Relaxed structures from a DFT study of the reaction Si-N + HF → Si-F + H-N of one molecule with one Si-N bond in amorphous SiOCN with 11% H (modelled as Si40O40N18C10H14)

They can include metastable forms, forms that only their symmetry keeps from distorting, and reference structures, such as a clean host or a free molecule. Many lattices were held, and may come from another functional. Learned potentials proposed many of the starting structures, and made any amorphous part.

A cell of the film after the reaction (10 C, 1 F, 15 H, 18 N, 40 O and 40 Si atoms), relaxed in r2SCAN+rVV10:
124
Lattice="11.8071 -0.0246 -0.1788 -0.0242 11.4162 0.0065 -0.1796 0.0069 11.4107" pbc="T T T"
O 10.576 7.275 -0.155
Si 5.231 6.215 -0.062
Si 10.049 10.085 -0.11
O 5.914 7.728 -0.047
C 0.798 0.748 0.089
C 2.357 3.433 0.132
Si 7.739 4.774 0.201
Si 9.011 7.527 0.215
C 3.345 6.553 0.386
Si 10.831 3.866 0.452
H 3.819 10.566 0.644
N 1.532 9.272 0.676
C 4.273 9.579 0.716
O 4.169 1.289 0.824
N 6.147 5.056 0.964
Si 1.336 2.279 1.145
Si 2.958 8.368 1.181
C 9.211 4.331 1.267
Si 2.717 5.075 1.386
H 5.126 9.628 1.405
N 10.844 9.952 1.416
Si 0.695 10.611 1.392
O -0.021 3.04 1.692
H 9.002 3.414 1.838
N 9.129 7.673 1.92
H 9.319 5.142 2.001
Si 3.923 1.613 2.39
O 2.357 2.145 2.44
Si 5.491 4.209 2.367
O 3.975 4.779 2.409
H 8.269 7.908 2.414
H 0.416 5.216 2.506
Si 10.452 8.649 2.483
O 5.165 2.611 2.666
C 1.449 5.45 2.752
O 2.682 8.041 2.751
O -0.013 7.804 2.871
O 1.275 11.049 2.853
O 3.825 0.366 3.419
Si 1.414 7.203 3.351
H 8.639 1.867 3.635
N 6.621 4.394 3.606
H 1.743 4.762 3.556
H 7.121 5.28 3.585
O 9.905 9.15 3.932
Si 2.347 0.009 4.087
H 9.573 3.281 4.098
C 8.852 2.544 4.478
H 1.624 2.266 4.603
O 10.331 0.171 4.854
Si 7.281 3.456 4.908
O 2.476 10.04 4.93
O 1.484 7.525 4.955
H 8.215 7.964 5.129
C 1.708 1.356 5.21
H 6.942 6.868 5.207
Si 10.363 10.007 5.214
H 0.674 1.058 5.406
N 7.287 7.78 5.483
Si 9.688 1.428 5.693
O 6.274 2.438 5.697
Si 1.529 8.979 5.691
O 7.716 4.745 5.801
O 0.038 9.591 5.825
H 0.612 6.26 6.348
F 9.477 6.633 6.361
O 9.303 9.746 6.415
O 10.936 2.014 6.563
O 8.553 0.809 6.699
O 4.035 1.591 6.777
Si 2.442 1.877 6.859
Si 8.736 5.311 6.873
O 9.969 4.304 7.041
N 0.706 5.461 6.967
Si 6.764 8.319 6.995
N 6.663 10.041 7.005
Si 5.534 2.077 7.109
O 2.483 3.492 7.135
O 5.344 7.56 7.118
O 2.092 8.712 7.161
Si 8.248 10.715 7.205
O 3.503 5.928 7.253
Si 2.222 5.011 7.617
Si 11.284 4.862 7.806
O 3.996 10.43 7.908
O 5.767 3.4 8.005
O 6.033 0.858 8.072
N 1.398 1.192 8.115
Si -0.118 1.982 8.174
O 7.926 5.452 8.229
Si 4.508 6.758 8.249
Si 5.573 10.71 8.187
Si 2.863 9.364 8.415
N 7.502 7.993 8.6
O 10.704 6.021 8.82
O 8.473 10.564 8.809
N 0.167 3.551 8.854
O 10.802 1.025 8.981
N 2.152 5.272 9.346
Si 7.258 6.457 9.306
C 3.666 8.015 9.349
Si 5.822 3.964 9.512
C 5.495 5.776 9.518
N 1.755 10.164 9.466
Si 7.608 9.411 9.591
Si 1.719 0.443 9.693
N 5.952 9.968 9.722
O 3.171 1.145 9.925
Si 2.439 6.81 10.11
N 0.866 7.518 10.096
Si 1.13 4.183 10.206
O 11.053 9.741 10.2
Si 11.338 6.465 10.253
O 4.758 3.14 10.402
O 7.232 3.761 10.359
Si 0.761 9.174 10.476
Si 10.708 1.19 10.595
Si 4.863 8.921 10.587
O 10.22 2.714 10.813
N 7.976 6.289 10.866
Si 3.563 2.287 11.003
N 8.488 9.109 11.023
O 9.519 0.242 11.136
N -0.079 5.008 11.212

A cell of the film with the gas or its products, at a minimum along the reaction's path (10 C, 1 F, 15 H, 18 N, 40 O and 40 Si atoms), relaxed in r2SCAN+rVV10:
124
Lattice="11.6475 0.0188 0.1176 0.0186 11.5256 -0.0268 0.1177 -0.0266 11.4698" pbc="T T T"
O 2.351 11.361 0.016
O 0.121 4.13 0.295
H 6.213 3.093 0.393
Si 7.412 5.037 0.442
N 4.062 5.781 0.395
Si 5.215 7.078 0.625
C 9.289 5.109 0.763
O 11.575 6.925 0.75
Si 8.022 7.805 0.783
O 7.416 9.298 0.753
O 0.059 0.778 0.886
Si 10.33 3.576 0.955
N 6.825 6.566 1.035
H 3.672 8.875 1.021
Si 8.081 10.787 0.961
N 6.57 3.673 1.161
Si 11.212 10.79 1.275
C 4.396 8.368 1.667
Si 3.382 5.12 1.849
O 1.768 5.259 1.811
N 9.614 10.48 1.831
H 5.111 9.139 1.966
O 7.176 0.067 2.079
Si 0.696 6.491 2.051
N 9.032 7.659 2.145
O 3.983 3.639 2.152
O 0.667 10.249 2.19
Si 9.366 5.994 2.415
Si 5.562 3.34 2.547
H 11.352 2.23 2.752
C 10.599 3.027 2.773
N 1.67 7.762 2.815
Si 9.495 9.119 2.915
O 5.628 1.81 3.1
H 9.675 2.556 3.146
O 3.827 6.077 3.078
Si 3.428 7.667 3.065
O 8.271 5.165 3.294
C 10.951 5.999 3.285
Si 0.822 9.168 3.366
Si 6.374 0.388 3.458
O 5.345 10.655 3.674
O 5.903 4.356 3.777
N 10.859 8.787 3.904
O 8.244 9.325 3.94
Si 11.081 4.345 4.069
Si 7.015 5.39 4.292
O 6.677 6.994 4.296
H 1.789 3.933 4.429
N 3.884 8.321 4.577
O 1.581 9.935 4.56
H 8.464 0.348 4.737
Si 10.657 7.247 4.652
N 0.933 4.323 4.809
Si 7.697 8.141 4.931
Si 4.933 9.677 4.925
C 7.421 0.558 5.016
H 7.394 1.606 5.352
O 10.048 4.48 5.361
N 9.098 7.127 5.438
O 0.172 6.92 5.612
O 7.494 5.002 5.814
Si 1.095 5.608 5.933
O 2.63 6.11 5.879
C 6.557 9.23 5.944
Si 2.234 10.148 6.008
N 3.914 10.566 6.002
Si 3.355 7.539 6.066
Si 9.028 5.473 6.154
Si 7.052 11.033 6.502
O 4.742 7.2 6.802
O 1.377 11.321 6.761
F 0.224 2.165 6.92
N 2.337 8.651 6.931
O 5.757 0.207 7.347
Si 5.941 8.17 7.309
O 0.631 5.225 7.441
H 3.69 1.942 7.451
Si 4.525 10.72 7.617
H 0.23 2.787 7.668
O 8.169 11.053 7.674
N 9.504 5.276 7.794
H 2.385 3.054 7.854
O 6.861 7.061 8.129
Si 1.769 0.588 8.191
C 2.874 2.124 8.167
N 5.289 9.325 8.363
H 8.877 5.746 8.451
Si 11.027 5.024 8.564
Si 2.294 9.121 8.586
C 3.067 10.857 8.752
O 9.472 1.43 8.917
O 0.736 9.235 8.983
O 4.676 5.745 9.094
Si 8.835 11.444 9.093
O 9.968 10.288 9.205
N 11.542 3.478 9.289
Si 6.183 6.33 9.439
C 0.416 0.591 9.56
H 7.277 4.286 9.626
O 3.169 8.222 9.646
Si 10.725 1.994 9.777
O 11.032 6.034 9.838
Si 11.457 10.378 9.794
Si 3.515 2.315 9.912
Si 4.729 8.77 9.861
O 2.21 4.947 10.062
N 7.159 5.128 10.192
O 4.427 3.575 10.286
Si 3.834 5.089 10.318
O 4.453 1.08 10.411
Si 3.698 11.182 10.439
Si 1.123 3.795 10.459
N 5.738 7.604 10.506
H 6.888 11.211 10.611
C 7.903 0.05 10.77
N 2.061 2.418 10.89
O 4.723 10.036 10.896
H 7.801 1.129 10.951
O 9.208 7.522 11.014
Si 1.291 0.908 11.166
O 10.093 2.377 11.282
Si 10.404 6.402 11.287
O 11.442 9.957 11.355

A cell of the film after the reaction (10 C, 1 F, 15 H, 18 N, 40 O and 40 Si atoms), relaxed in r2SCAN+rVV10:
124
Lattice="11.6475 0.0188 0.1176 0.0186 11.5256 -0.0268 0.1177 -0.0266 11.4698" pbc="T T T"
O 0.138 4.231 0.323
H 6.319 3.021 0.424
Si 7.425 5.034 0.437
N 4.122 5.765 0.405
Si 5.237 7.086 0.627
C 9.296 5.128 0.735
O 11.579 6.967 0.748
Si 10.332 3.576 0.835
Si 8.015 7.792 0.836
O 11.627 0.807 0.935
O 7.356 9.258 0.901
N 6.829 6.549 1.046
H 3.666 8.855 1.004
Si 8.043 10.748 1.007
N 6.605 3.663 1.171
Si 11.21 10.782 1.235
C 4.4 8.372 1.654
O 1.809 5.282 1.796
N 9.618 10.438 1.788
Si 3.421 5.125 1.854
H 5.1 9.158 1.944
Si 0.716 6.501 2.03
O 7.229 0.092 2.141
O 4.007 3.64 2.162
N 9.045 7.63 2.174
O 0.665 10.286 2.175
Si 9.392 5.965 2.405
Si 5.588 3.34 2.554
H 11.329 2.214 2.68
C 10.586 3.02 2.693
N 1.686 7.778 2.792
Si 9.511 9.107 2.905
O 5.655 1.82 3.13
H 9.659 2.554 3.066
O 3.849 6.087 3.082
Si 3.441 7.675 3.053
O 8.299 5.142 3.29
C 10.982 5.985 3.264
Si 0.838 9.187 3.334
Si 6.402 0.402 3.502
O 5.37 10.666 3.678
O 5.919 4.367 3.777
N 10.884 8.788 3.879
O 8.27 9.333 3.94
Si 11.089 4.323 4.029
Si 7.044 5.388 4.285
O 6.704 6.99 4.281
H 1.802 3.959 4.376
O 1.607 9.955 4.522
Si 10.678 7.246 4.616
N 3.902 8.331 4.559
H 8.484 0.357 4.783
N 0.938 4.28 4.806
Si 7.717 8.141 4.919
Si 4.952 9.678 4.915
C 7.441 0.553 5.071
O 10.073 4.475 5.337
H 7.408 1.594 5.428
N 9.125 7.127 5.415
O 0.199 6.926 5.568
O 7.524 5.007 5.811
O 2.652 6.111 5.806
Si 1.119 5.616 5.879
C 6.558 9.213 5.93
Si 3.367 7.542 6.034
Si 2.247 10.162 5.974
N 3.929 10.568 5.991
Si 9.062 5.476 6.128
Si 7.062 10.995 6.53
O 1.39 11.361 6.704
O 4.739 7.19 6.793
N 2.334 8.651 6.889
Si 5.943 8.159 7.297
O 5.764 0.193 7.359
O 0.685 5.304 7.417
H 3.689 1.906 7.45
Si 4.531 10.705 7.61
F 10.886 2.17 7.697
O 8.133 10.883 7.731
H 2.41 3.042 7.789
N 9.553 5.329 7.774
C 2.859 2.104 8.145
O 6.876 7.062 8.119
Si 1.779 0.544 8.175
H 0.675 3.322 8.384
H 8.917 5.812 8.415
N 5.282 9.307 8.355
Si 11.079 5.161 8.54
Si 2.277 9.099 8.549
C 3.059 10.828 8.725
O 0.713 9.226 8.921
O 9.237 1.305 9.116
O 4.715 5.735 9.091
Si 8.726 11.31 9.184
N 11.734 3.625 9.293
O 9.924 10.218 9.297
Si 10.705 1.984 9.385
Si 6.213 6.339 9.438
C 0.397 0.584 9.47
H 7.323 4.302 9.614
O 3.151 8.19 9.603
O 11.022 6.123 9.833
Si 4.704 8.75 9.846
Si 11.445 10.364 9.767
Si 3.498 2.306 9.905
O 2.274 4.998 10.119
N 7.183 5.136 10.188
O 4.434 3.551 10.268
Si 3.899 5.084 10.331
O 4.417 1.055 10.389
Si 3.644 11.167 10.423
N 5.743 7.61 10.502
Si 1.196 3.866 10.56
H 6.762 10.947 10.704
C 7.759 11.406 10.784
H 7.563 0.958 10.92
N 2.048 2.427 10.891
O 4.652 10.009 10.889
O 10.204 2.521 11.031
O 9.193 7.574 11.047
Si 1.211 0.931 11.1
Si 10.396 6.455 11.296
O 11.523 9.943 11.329
O 2.395 11.355 11.433

A cell of the film with the gas or its products, at a minimum along the reaction's path (10 C, 1 F, 15 H, 18 N, 40 O and 40 Si atoms), relaxed in r2SCAN+rVV10:
124
Lattice="11.8071 -0.0246 -0.1788 -0.0242 11.4162 0.0065 -0.1796 0.0069 11.4107" pbc="T T T"
Si 5.208 6.195 -0.062
O 5.911 7.693 -0.079
Si 10.063 10.117 -0.102
C 0.754 0.782 0.046
C 2.255 3.467 0.046
C 3.336 6.556 0.347
Si 9.045 7.548 0.29
Si 7.741 4.765 0.352
Si 10.799 3.919 0.466
N 1.565 9.333 0.639
H 3.877 10.57 0.571
C 4.311 9.576 0.651
O 4.017 1.256 0.752
Si 1.293 2.315 1.102
N 6.146 5.144 1.107
Si 2.98 8.398 1.131
Si 2.648 5.085 1.314
H 5.167 9.597 1.338
C 9.214 4.317 1.388
N 10.868 10.005 1.414
Si 0.709 10.651 1.37
O 11.771 3.065 1.505
H 9.069 3.371 1.927
N 9.22 7.675 1.976
H 9.334 5.111 2.138
H 6.441 6.491 2.159
Si 3.88 1.627 2.319
O 2.33 2.199 2.393
Si 5.403 4.21 2.436
O 3.873 4.721 2.358
H 0.34 5.388 2.386
O 5.176 2.583 2.525
H 8.364 7.766 2.525
Si 10.487 8.716 2.501
C 1.385 5.513 2.663
O 2.734 8.066 2.7
F 6.522 7.182 2.839
O 1.296 11.078 2.836
O 0.054 7.932 2.9
Si 1.46 7.249 3.304
O 3.821 0.42 3.39
H 1.592 4.78 3.453
H 8.398 1.743 3.612
N 6.36 4.405 3.814
O 9.924 9.229 3.94
H 9.287 3.209 4.027
H 6.612 5.365 4.05
Si 2.364 0.028 4.074
C 8.613 2.443 4.434
H 1.691 2.288 4.574
O 10.373 0.245 4.882
O 1.583 7.535 4.91
O 2.576 10.057 4.898
Si 7.064 3.333 4.982
C 1.707 1.38 5.192
Si 10.452 10.074 5.201
H 0.647 1.128 5.327
H 8.741 7.504 5.552
Si 1.611 8.994 5.636
Si 9.561 1.44 5.665
O 6.034 2.287 5.701
O 0.147 9.664 5.704
O 7.537 4.385 6.092
H 0.754 6.316 6.158
N 8.103 7.072 6.212
O 10.692 2.226 6.548
O 9.508 9.738 6.474
O 9.977 5.026 6.618
O 8.504 0.7 6.666
Si 8.433 5.489 6.802
Si 2.344 1.918 6.877
N 0.774 5.657 6.928
N 6.832 9.751 6.937
O 3.904 1.54 7.026
O 2.397 3.542 7.057
O 5.597 7.343 7.139
O 2.079 8.689 7.13
Si 5.455 1.935 7.177
Si 7.059 8.046 7.159
Si 8.332 10.6 7.205
O 3.592 5.876 7.252
Si 2.228 5.064 7.574
Si 11.228 5.145 7.642
O 4.073 10.27 7.753
O 6.079 0.623 7.892
Si 11.517 2.116 7.95
Si 5.651 10.483 8.043
N 1.221 1.305 8.098
O 5.815 3.169 8.164
Si 4.608 6.684 8.248
O 8.004 5.357 8.358
Si 2.885 9.33 8.363
N -0.02 3.74 8.717
O 10.697 6.224 8.762
N 7.593 7.897 8.813
O 8.491 10.494 8.819
O 10.67 1.161 8.955
N 2.109 5.29 9.299
C 3.703 7.974 9.287
Si 7.327 6.353 9.447
N 1.787 10.205 9.397
Si 1.648 0.497 9.622
Si 5.847 3.883 9.605
C 5.535 5.697 9.568
Si 7.637 9.377 9.668
N 5.971 9.894 9.651
O 3.096 1.233 9.812
Si 1.004 4.242 10.112
Si 2.443 6.814 10.066
N 0.894 7.569 10.088
Si 11.325 6.555 10.221
O 11.068 9.792 10.187
Si 0.786 9.23 10.44
O 4.737 3.166 10.537
O 7.212 3.73 10.537
Si 4.878 8.882 10.534
Si 10.649 1.242 10.576
O 10.176 2.765 10.838
Si 3.467 2.312 10.956
N 8.017 6.253 11.014
O 9.49 0.263 11.123
N 8.489 9.141 11.117
N -0.162 5.068 11.16
O 10.417 7.378 11.243

A cell of the film after the reaction (10 C, 1 F, 15 H, 18 N, 40 O and 40 Si atoms), relaxed in r2SCAN+rVV10:
124
Lattice="11.8071 -0.0246 -0.1788 -0.0242 11.4162 0.0065 -0.1796 0.0069 11.4107" pbc="T T T"
C 0.718 0.823 0.051
C 2.278 3.534 0.119
Si 7.8 4.883 0.193
Si 9.074 7.594 0.175
C 3.402 6.64 0.344
Si 10.774 3.989 0.382
N 1.555 9.393 0.645
C 4.303 9.689 0.634
H 3.846 10.676 0.574
N 6.301 5.388 0.882
Si 1.195 2.356 1.065
Si 2.987 8.475 1.126
O 4.374 1.917 1.24
C 9.208 4.41 1.284
Si 2.762 5.129 1.31
H 5.159 9.731 1.319
N 10.822 10.007 1.376
Si 0.656 10.663 1.409
O 11.696 3.139 1.451
H 9.041 3.47 1.826
H 6.187 5.362 1.885
N 9.173 7.689 1.885
H 9.334 5.208 2.027
O 4.067 4.672 2.225
O 2.032 2.013 2.409
H 0.49 5.282 2.391
H 8.308 7.834 2.4
Si 10.462 8.701 2.449
H 6.691 3.272 2.57
Si 3.602 1.694 2.653
C 1.513 5.524 2.676
O 2.712 8.131 2.693
O 0.02 7.892 2.877
O 1.116 10.958 2.953
O 3.643 0.208 3.276
Si 1.46 7.264 3.284
N 6.458 3.789 3.417
Si 4.779 4.082 3.545
H 1.761 4.838 3.499
H 8.8 1.784 3.555
O 4.058 2.673 3.85
O 9.894 9.217 3.892
H 9.605 3.27 4.059
Si 2.239 11.31 4.13
C 8.931 2.474 4.403
H 1.393 2.098 4.729
Si 7.312 3.266 4.84
F 4.556 5.052 4.771
O 10.507 0.192 4.888
O 1.584 7.469 4.904
O 2.533 9.951 4.949
Si 10.447 10.014 5.18
C 1.709 1.235 5.333
H 8.585 7.622 5.298
H 0.76 0.806 5.673
Si 9.782 1.44 5.668
O 6.332 2.301 5.726
O 7.6 4.6 5.678
Si 1.578 8.892 5.689
O 0.088 9.492 5.742
H 0.733 6.256 6.098
N 8.107 7.219 6.096
O 9.457 9.758 6.426
O 10.94 2.198 6.539
O 8.646 0.786 6.645
O 9.977 5.079 6.589
Si 8.431 5.607 6.601
Si 2.47 1.977 6.913
N 0.772 5.707 6.948
N 6.818 9.885 6.87
O 4.051 1.688 6.97
O 2.42 3.613 6.992
O 5.568 7.488 7.063
Si 7.047 8.168 7.058
Si 5.608 2.047 7.15
O 3.579 5.981 7.246
O 2.072 8.692 7.188
Si 8.343 10.692 7.16
Si 2.245 5.124 7.566
Si 11.216 5.192 7.642
O 4.061 10.394 7.743
O 6.149 0.729 7.917
Si 5.655 10.6 8.007
O 5.902 3.328 8.078
O 7.902 5.447 8.119
Si -0.124 2.193 8.175
Si 4.622 6.801 8.199
N 1.459 1.463 8.293
Si 2.896 9.418 8.369
N 0.02 3.807 8.734
N 7.603 7.997 8.693
O 10.689 6.279 8.757
O 8.503 10.578 8.77
O 10.774 1.185 8.916
N 2.157 5.346 9.302
Si 7.36 6.437 9.288
C 3.733 8.072 9.279
N 1.819 10.285 9.426
Si 5.853 4.003 9.54
C 5.565 5.825 9.506
Si 7.641 9.449 9.593
N 5.987 10.001 9.601
Si 1.749 0.562 9.803
Si 1.057 4.311 10.127
Si 2.488 6.886 10.058
N 0.929 7.628 10.069
Si 11.354 6.62 10.201
O 11.084 9.844 10.151
O 3.193 1.12 10.352
O 4.709 3.242 10.389
O 7.239 3.81 10.42
Si 0.803 9.29 10.432
Si 10.651 1.282 10.532
Si 4.892 9.017 10.5
O 10.174 2.814 10.76
N 8.174 6.3 10.78
N 8.501 9.185 11.031
O 9.486 0.307 11.072
N -0.137 5.134 11.141
Si 3.59 2.463 11.197
O 10.483 7.463 11.248
Si 5.117 6.371 11.289
O 5.799 7.878 11.274
Si 9.883 10.165 11.252

A cell of the film with the gas or its products, at a minimum along the reaction's path (10 C, 1 F, 15 H, 18 N, 40 O and 40 Si atoms), relaxed in r2SCAN+rVV10:
124
Lattice="11.8071 -0.0246 -0.1788 -0.0242 11.4162 0.0065 -0.1796 0.0069 11.4107" pbc="T T T"
O 10.615 7.376 -0.127
Si 10.091 10.133 -0.074
Si 5.246 6.217 -0.024
O 5.938 7.725 -0.04
C 0.796 0.796 0.087
C 2.294 3.482 0.066
Si 7.751 4.777 0.338
Si 9.057 7.565 0.303
C 3.365 6.582 0.371
Si 10.832 3.927 0.479
H 3.881 10.595 0.587
N 1.586 9.346 0.662
C 4.324 9.606 0.674
O 4.068 1.289 0.787
N 6.155 5.083 1.042
Si 1.331 2.334 1.129
Si 3 8.415 1.153
Si 2.689 5.108 1.34
C 9.227 4.315 1.369
H 5.18 9.65 1.359
N 10.896 10.017 1.441
Si 0.741 10.669 1.397
O -0.005 3.105 1.703
H 9.076 3.372 1.912
N 9.22 7.698 1.998
H 9.331 5.109 2.124
Si 3.919 1.659 2.354
O 2.365 2.225 2.421
Si 5.456 4.243 2.419
O 3.921 4.761 2.379
H 0.382 5.379 2.423
H 8.377 7.845 2.548
Si 10.511 8.727 2.524
O 5.205 2.618 2.573
C 1.426 5.523 2.695
O 2.753 8.087 2.725
O 0.065 7.92 2.915
O 1.326 11.092 2.862
Si 1.481 7.262 3.329
O 3.851 0.442 3.416
H 1.65 4.795 3.485
H 8.467 1.823 3.631
N 6.442 4.443 3.775
H 6.749 5.393 3.983
O 9.95 9.243 3.962
Si 2.393 0.054 4.098
H 9.36 3.276 4.077
C 8.678 2.508 4.467
H 1.692 2.308 4.584
O 10.394 0.267 4.887
O 1.6 7.562 4.932
O 2.604 10.083 4.925
Si 7.114 3.388 4.985
C 1.725 1.405 5.208
Si 10.474 10.102 5.218
H 0.671 1.14 5.354
Si 9.598 1.469 5.687
O 6.086 2.333 5.696
Si 1.635 9.021 5.659
O 0.169 9.689 5.726
H 8.909 7.625 5.785
O 7.527 4.48 6.079
H 0.755 6.335 6.19
N 8.13 7.135 6.217
O 9.527 9.757 6.49
O 8.519 0.71 6.642
O 10.751 2.218 6.568
O 9.99 5.07 6.64
Si 8.447 5.54 6.814
Si 2.381 1.951 6.882
O 3.943 1.568 6.992
N 0.784 5.676 6.96
N 6.843 9.794 6.963
O 2.435 3.576 7.066
O 5.622 7.366 7.143
Si 5.487 1.982 7.165
Si 7.073 8.09 7.18
O 2.11 8.718 7.15
Si 8.352 10.631 7.218
O 3.6 5.925 7.266
Si 2.248 5.093 7.593
Si 11.239 5.155 7.673
O 4.094 10.316 7.789
O 6.102 0.681 7.915
Si 11.558 2.125 7.977
N 1.281 1.34 8.117
O 5.78 3.249 8.133
Si 5.672 10.541 8.076
Si 4.624 6.724 8.259
O 8.001 5.421 8.364
Si 2.909 9.364 8.387
F 8.697 2.792 8.454
N 0.011 3.753 8.743
O 10.71 6.232 8.799
N 7.598 7.947 8.836
O 8.514 10.533 8.835
O 10.785 1.116 8.992
H 8.373 3.156 9.271
N 2.142 5.311 9.321
C 3.729 8.009 9.309
N 1.802 10.226 9.418
Si 7.329 6.403 9.46
Si 1.681 0.52 9.639
Si 5.834 3.933 9.585
C 5.542 5.744 9.586
Si 7.657 9.424 9.691
N 5.992 9.944 9.686
O 3.139 1.23 9.848
Si 1.04 4.258 10.133
Si 2.472 6.836 10.089
N 0.916 7.583 10.113
O 11.089 9.8 10.215
Si 11.349 6.568 10.252
O 4.779 3.164 10.53
O 7.267 3.758 10.457
Si 0.809 9.246 10.463
Si 10.704 1.242 10.603
Si 4.904 8.912 10.56
O 10.217 2.768 10.847
Si 3.509 2.324 10.978
N 8.034 6.274 11.017
O 9.528 0.281 11.149
N 8.513 9.165 11.138
N -0.128 5.081 11.185

A cell of the film after the reaction (10 C, 1 F, 15 H, 18 N, 40 O and 40 Si atoms), relaxed in r2SCAN+rVV10:
124
Lattice="11.8071 -0.0246 -0.1788 -0.0242 11.4162 0.0065 -0.1796 0.0069 11.4107" pbc="T T T"
O 10.588 7.385 -0.078
Si 5.243 6.218 -0.02
O 5.921 7.732 -0.041
Si 10.053 10.127 -0.011
C 2.284 3.477 0.099
C 0.765 0.786 0.165
Si 7.734 4.765 0.331
Si 9.012 7.558 0.306
C 3.352 6.58 0.383
Si 10.825 3.918 0.51
H 3.862 10.6 0.597
N 1.573 9.358 0.678
C 4.311 9.613 0.685
O 4.064 1.295 0.784
N 6.148 5.102 1.061
Si 1.314 2.322 1.168
Si 2.984 8.425 1.167
C 9.207 4.292 1.366
Si 2.692 5.109 1.371
H 5.168 9.659 1.368
Si 0.717 10.662 1.441
N 10.866 9.987 1.503
O -0.016 3.115 1.741
H 9.044 3.337 1.885
N 9.166 7.665 1.999
H 9.314 5.066 2.141
Si 3.921 1.659 2.354
O 2.368 2.228 2.442
Si 5.457 4.252 2.43
O 3.924 4.769 2.401
H 0.4 5.306 2.514
Si 10.492 8.644 2.53
O 5.206 2.623 2.57
H 8.331 7.823 2.558
C 1.447 5.49 2.746
O 2.737 8.078 2.736
O 0.05 7.827 2.833
O 1.323 11.076 2.899
Si 1.468 7.243 3.33
O 3.855 0.439 3.414
H 8.352 1.754 3.545
H 1.729 4.776 3.53
N 6.423 4.447 3.801
H 9.267 3.196 3.978
H 6.738 5.39 4.021
O 9.975 9.018 4.029
Si 2.405 0.052 4.12
C 8.597 2.425 4.381
H 1.646 2.283 4.604
O 10.214 0.119 4.695
O 1.531 7.589 4.927
O 2.619 10.073 4.938
Si 7.081 3.341 4.971
C 1.718 1.383 5.23
Si 10.435 10.02 5.2
H 0.674 1.083 5.368
Si 9.567 1.369 5.549
H 8.766 7.577 5.632
O 6.005 2.339 5.691
Si 1.613 9.043 5.665
O 0.165 9.756 5.729
O 7.615 4.385 6.062
H 0.748 6.334 6.142
N 8.045 7.115 6.179
O 10.884 1.974 6.311
O 9.516 9.724 6.507
O 8.526 0.69 6.615
O 10.008 5.21 6.594
Si 8.421 5.539 6.782
Si 2.264 2.002 6.927
O 2.257 3.647 7.024
N 0.787 5.833 7.024
N 6.824 9.798 6.958
O 3.85 1.693 7.099
Si 5.424 2.009 7.177
O 5.578 7.403 7.164
Si 7.044 8.095 7.175
O 2.082 8.722 7.156
Si 8.343 10.621 7.214
O 3.606 5.921 7.277
Si 2.232 5.148 7.596
Si 11.209 5.336 7.655
O 4.057 10.326 7.792
O 6.042 0.684 7.881
Si 11.203 2.104 7.929
F 9.615 2.753 8.118
O 5.836 3.256 8.125
Si 5.641 10.542 8.065
N 1.134 1.487 8.162
O 7.993 5.407 8.334
Si 4.609 6.738 8.285
Si 2.861 9.391 8.397
N 11.656 3.817 8.641
O 10.655 6.303 8.846
N 7.598 7.939 8.823
O 8.492 10.538 8.834
O 10.845 0.948 9.07
H 10.795 3.803 9.219
N 2.116 5.326 9.326
C 3.691 8.027 9.323
Si 7.327 6.387 9.443
N 1.725 10.261 9.398
Si 1.556 0.575 9.609
Si 5.85 3.918 9.589
C 5.535 5.742 9.587
Si 7.64 9.42 9.684
N 5.972 9.937 9.672
O 3.045 1.224 9.857
Si 2.452 6.859 10.111
N 0.895 7.602 10.14
Si 1.074 4.297 10.204
Si 11.329 6.604 10.3
O 11.05 9.8 10.276
O 4.728 3.157 10.47
O 7.227 3.746 10.496
Si 0.782 9.277 10.481
Si 4.884 8.922 10.566
Si 10.701 1.198 10.661
O 10.291 2.768 10.824
Si 3.482 2.308 10.965
N 8.025 6.261 11.001
N 8.478 9.162 11.147
O 9.498 0.285 11.236
N -0.144 5.097 11.207
